Relaxed structures: ZrPt6Ag

The amount of Zn in ZrPt6Ag was varied, by putting it in place of one Pt atom (next to 4 Ag and 8 Pt) in cells of 32, 16 and 8 atoms. In each cell the atoms and the lattice relaxed.

ZrPt6Ag (P4/mmm), relaxed in LDA (Quantum ESPRESSO):
{"group": "P4/mmm", "cell": {"a": 3.937, "c": 7.891}, "sites": [["Ag", "1b", 0, 0, 0.5], ["Pt", "1c", 0.5, 0.5, 0], ["Pt", "1d", 0.5, 0.5, 0.5], ["Pt", "4i", 0, 0.5, 0.2486], ["Zr", "1a", 0, 0, 0]]}

ZrPt6Ag (P4/mmm), relaxed in r2SCAN+SOC (our DFT code):
{"group": "P4/mmm", "cell": {"a": 3.993, "c": 7.986}, "sites": [["Ag", "1b", 0, 0, 0.5], ["Pt", "1c", 0.5, 0.5, 0], ["Pt", "1d", 0.5, 0.5, 0.5], ["Pt", "4i", 0, 0.5, 0.2482], ["Zr", "1a", 0, 0, 0]]}

ZrPt6Ag (P4/mmm), relaxed in HSE06 (our DFT code):
{"group": "P4/mmm", "cell": {"a": 3.98, "c": 7.995}, "sites": [["Ag", "1b", 0, 0, 0.5], ["Pt", "1c", 0.5, 0.5, 0], ["Pt", "1d", 0.5, 0.5, 0.5], ["Pt", "4i", 0, 0.5, 0.247], ["Zr", "1a", 0, 0, 0]]}

ZrPt6Ag (P4/mmm), relaxed in HISS (our DFT code):
{"group": "P4/mmm", "cell": {"a": 3.975, "c": 7.958}, "sites": [["Ag", "1b", 0, 0, 0.5], ["Pt", "1c", 0.5, 0.5, 0], ["Pt", "1d", 0.5, 0.5, 0.5], ["Pt", "4i", 0, 0.5, 0.2471], ["Zr", "1a", 0, 0, 0]]}

Zn substituting for Pt (next to 4 Ag and 8 Pt) in ZrPt6Ag (P4/mmm), 4.17% Zn, relaxed in r2SCAN (our DFT code):
{"group": "I4/mmm", "cell": {"a": 7.995, "c": 15.94}, "sites": [["Ag", "8h", 0.2465, 0.2465, 0.5], ["Pt", "2a", 0, 0, 0], ["Pt", "4c", 0, 0.5, 0], ["Pt", "4d", 0, 0.5, 0.25], ["Pt", "4e", 0, 0, 0.2498], ["Pt", "16n", 0, 0.2493, 0.3741], ["Pt", "16n", 0, 0.2501, 0.1248], ["Zn", "2b", 0, 0, 0.5], ["Zr", "8f", 0.25, 0.25, 0.25]]}

Zn substituting for Pt (next to 4 Ag and 8 Pt) in ZrPt6Ag (P4/mmm), 4.17% Zn, relaxed in PBEsol (our DFT code):
{"group": "I4/mmm", "cell": {"a": 7.937, "c": 15.846}, "sites": [["Ag", "8h", 0.2468, 0.2468, 0.5], ["Pt", "2a", 0, 0, 0], ["Pt", "4c", 0, 0.5, 0], ["Pt", "4d", 0, 0.5, 0.25], ["Pt", "4e", 0, 0, 0.2501], ["Pt", "16n", 0, 0.2496, 0.3742], ["Pt", "16n", 0, 0.2499, 0.1247], ["Zn", "2b", 0, 0, 0.5], ["Zr", "8f", 0.25, 0.25, 0.25]]}

Zn substituting for Pt (next to 4 Ag and 8 Pt) in ZrPt6Ag (P4/mmm), 4.17% Zn, relaxed in BEEF-vdW (VASP):
{"group": "I4/mmm", "cell": {"a": 8.098, "c": 16.181}, "sites": [["Ag", "8h", 0.2472, 0.2472, 0.5], ["Pt", "2a", 0, 0, 0], ["Pt", "4c", 0, 0.5, 0], ["Pt", "4d", 0, 0.5, 0.25], ["Pt", "4e", 0, 0, 0.2498], ["Pt", "16n", 0, 0.2494, 0.3732], ["Pt", "16n", 0, 0.25, 0.1258], ["Zn", "2b", 0, 0, 0.5], ["Zr", "8f", 0.25, 0.25, 0.25]]}

Zn substituting for Pt (next to 4 Ag and 8 Pt) in ZrPt6Ag (P4/mmm), 4.17% Zn, relaxed in r2SCAN+SOC (our DFT code):
{"group": "I4/mmm", "cell": {"a": 7.989, "c": 15.93}, "sites": [["Ag", "8h", 0.2465, 0.2465, 0.5], ["Pt", "2a", 0, 0, 0], ["Pt", "4c", 0, 0.5, 0], ["Pt", "4d", 0, 0.5, 0.25], ["Pt", "4e", 0, 0, 0.2498], ["Pt", "16n", 0, 0.2494, 0.3742], ["Pt", "16n", 0, 0.25, 0.1246], ["Zn", "2b", 0, 0, 0.5], ["Zr", "8f", 0.25, 0.25, 0.25]]}

Zn substituting for Pt (next to 4 Ag and 8 Pt) in ZrPt6Ag (P4/mmm), 4.17% Zn, relaxed in HSE06 (our DFT code):
{"group": "I4/mmm", "cell": {"a": 7.966, "c": 15.952}, "sites": [["Ag", "8h", 0.2464, 0.2464, 0.5], ["Pt", "2a", 0, 0, 0], ["Pt", "4c", 0, 0.5, 0], ["Pt", "4d", 0, 0.5, 0.25], ["Pt", "4e", 0, 0, 0.2491], ["Pt", "16n", 0, 0.2491, 0.3733], ["Pt", "16n", 0, 0.2505, 0.1247], ["Zn", "2b", 0, 0, 0.5], ["Zr", "8f", 0.25, 0.25, 0.25]]}

Zn substituting for Pt (next to 4 Ag and 8 Pt) in ZrPt6Ag (P4/mmm), 4.17% Zn, relaxed in HISS (our DFT code):
{"group": "I4/mmm", "cell": {"a": 7.949, "c": 15.904}, "sites": [["Ag", "8h", 0.2462, 0.2462, 0.5], ["Pt", "2a", 0, 0, 0], ["Pt", "4c", 0, 0.5, 0], ["Pt", "4d", 0, 0.5, 0.25], ["Pt", "4e", 0, 0, 0.249], ["Pt", "16n", 0, 0.249, 0.3733], ["Pt", "16n", 0, 0.2506, 0.1246], ["Zn", "2b", 0, 0, 0.5], ["Zr", "8f", 0.25, 0.25, 0.25]]}

Zn substituting for Pt (next to 4 Ag and 8 Pt) in ZrPt6Ag (P4/mmm), 8.33% Zn, relaxed in r2SCAN (our DFT code):
{"group": "I4/mmm", "cell": {"a": 5.676, "c": 15.784}, "sites": [["Ag", "4c", 0, 0.5, 0], ["Pt", "2a", 0, 0, 0], ["Pt", "4e", 0, 0, 0.2517], ["Pt", "16m", 0.25, 0.25, 0.3752], ["Zn", "2b", 0, 0, 0.5], ["Zr", "4d", 0, 0.5, 0.25]]}

Zn substituting for Pt (next to 4 Ag and 8 Pt) in ZrPt6Ag (P4/mmm), 8.33% Zn, relaxed in PBEsol (our DFT code):
{"group": "I4/mmm", "cell": {"a": 5.636, "c": 15.688}, "sites": [["Ag", "4c", 0, 0.5, 0], ["Pt", "2a", 0, 0, 0], ["Pt", "4e", 0, 0, 0.2517], ["Pt", "16m", 0.2499, 0.2499, 0.1247], ["Zn", "2b", 0, 0, 0.5], ["Zr", "4d", 0, 0.5, 0.25]]}

Zn substituting for Pt (next to 4 Ag and 8 Pt) in ZrPt6Ag (P4/mmm), 8.33% Zn, relaxed in BEEF-vdW (VASP):
{"group": "I4/mmm", "cell": {"a": 5.748, "c": 16.042}, "sites": [["Ag", "4c", 0, 0.5, 0], ["Pt", "2a", 0, 0, 0], ["Pt", "4e", 0, 0, 0.2515], ["Pt", "16m", 0.2499, 0.2499, 0.1258], ["Zn", "2b", 0, 0, 0.5], ["Zr", "4d", 0, 0.5, 0.25]]}

Zn substituting for Pt (next to 4 Ag and 8 Pt) in ZrPt6Ag (P4/mmm), 8.33% Zn, relaxed in r2SCAN+SOC (our DFT code):
{"group": "I4/mmm", "cell": {"a": 5.667, "c": 15.802}, "sites": [["Ag", "4c", 0, 0.5, 0], ["Pt", "2a", 0, 0, 0], ["Pt", "4e", 0, 0, 0.2517], ["Pt", "16m", 0.25, 0.25, 0.1247], ["Zn", "2b", 0, 0, 0.5], ["Zr", "4d", 0, 0.5, 0.25]]}

Zn substituting for Pt (next to 4 Ag and 8 Pt) in ZrPt6Ag (P4/mmm), 8.33% Zn, relaxed in HSE06 (our DFT code):
{"group": "I4/mmm", "cell": {"a": 5.659, "c": 15.803}, "sites": [["Ag", "4c", 0, 0.5, 0], ["Pt", "2a", 0, 0, 0], ["Pt", "4e", 0, 0, 0.2518], ["Pt", "16m", 0.2497, 0.2497, 0.1253], ["Zn", "2b", 0, 0, 0.5], ["Zr", "4d", 0, 0.5, 0.25]]}

Zn substituting for Pt (next to 4 Ag and 8 Pt) in ZrPt6Ag (P4/mmm), 8.33% Zn, relaxed in HISS (our DFT code):
{"group": "I4/mmm", "cell": {"a": 5.647, "c": 15.753}, "sites": [["Ag", "4c", 0, 0.5, 0], ["Pt", "2a", 0, 0, 0], ["Pt", "4e", 0, 0, 0.2517], ["Pt", "16m", 0.2498, 0.2498, 0.1252], ["Zn", "2b", 0, 0, 0.5], ["Zr", "4d", 0, 0.5, 0.25]]}

Zn substituting for Pt (next to 4 Ag and 8 Pt) in ZrPt6Ag (P4/mmm), 16.7% Zn, relaxed in r2SCAN (our DFT code):
8
Lattice="4.0355 0 0 0 4.0355 0 0 0 7.7584" pbc="T T T"
Zr 0 0 0
Pt 2.018 2.018 0
Pt 2.018 0 1.968
Pt 0 2.018 1.968
Ag 0 0 3.879
Zn 2.018 2.018 3.879
Pt 2.018 0 5.79
Pt 0 2.018 5.79

Zn substituting for Pt (next to 4 Ag and 8 Pt) in ZrPt6Ag (P4/mmm), 16.7% Zn, relaxed in PBEsol (our DFT code):
8
Lattice="4.0059 0 0 0 4.0059 0 0 0 7.7207" pbc="T T T"
Zr 0 0 0
Pt 2.003 2.003 0
Pt 2.003 0 1.958
Pt 0 2.003 1.958
Ag 0 0 3.86
Zn 2.003 2.003 3.86
Pt 2.003 0 5.763
Pt 0 2.003 5.763

Zn substituting for Pt (next to 4 Ag and 8 Pt) in ZrPt6Ag (P4/mmm), 16.7% Zn, relaxed in LDA (Quantum ESPRESSO):
8
Lattice="3.9769 0 0 0 3.9769 0 0 0 7.6493" pbc="T T T"
Zr 0 0 0
Pt 1.988 1.988 0
Pt 1.988 0 1.944
Pt 0 1.988 1.944
Ag 0 0 3.825
Zn 1.988 1.988 3.825
Pt 1.988 0 5.705
Pt 0 1.988 5.705

Zn substituting for Pt (next to 4 Ag and 8 Pt) in ZrPt6Ag (P4/mmm), 16.7% Zn, relaxed in BEEF-vdW (VASP):
8
Lattice="4.0906 0 0 0 4.0906 0 0 0 7.8795" pbc="T T T"
Zr 0 0 0
Pt 2.045 2.045 0
Pt 2.045 0 1.982
Pt 0 2.045 1.982
Ag 0 0 3.94
Zn 2.045 2.045 3.94
Pt 2.045 0 5.898
Pt 0 2.045 5.898

Zn substituting for Pt (next to 4 Ag and 8 Pt) in ZrPt6Ag (P4/mmm), 16.7% Zn, relaxed in r2SCAN+SOC (our DFT code):
8
Lattice="4.0272 0 0 0 4.0272 0 0 0 7.7761" pbc="T T T"
Zr 0 0 0
Pt 2.014 2.014 0
Pt 2.014 0 1.971
Pt 0 2.014 1.971
Ag 0 0 3.888
Zn 2.014 2.014 3.888
Pt 2.014 0 5.805
Pt 0 2.014 5.805

Zn substituting for Pt (next to 4 Ag and 8 Pt) in ZrPt6Ag (P4/mmm), 16.7% Zn, relaxed in HSE06 (our DFT code):
8
Lattice="4.0299 0 0 0 4.0299 0 0 0 7.7632" pbc="T T T"
Zr 0 0 0
Pt 2.015 2.015 0
Pt 2.015 0 1.959
Pt 0 2.015 1.959
Ag 0 0 3.882
Zn 2.015 2.015 3.882
Pt 2.015 0 5.804
Pt 0 2.015 5.804

Zn substituting for Pt (next to 4 Ag and 8 Pt) in ZrPt6Ag (P4/mmm), 16.7% Zn, relaxed in HISS (our DFT code):
8
Lattice="4.0207 0 0 0 4.0207 0 0 0 7.7427" pbc="T T T"
Zr 0 0 0
Pt 2.01 2.01 0
Pt 2.01 0 1.956
Pt 0 2.01 1.956
Ag 0 0 3.871
Zn 2.01 2.01 3.871
Pt 2.01 0 5.786
Pt 0 2.01 5.786
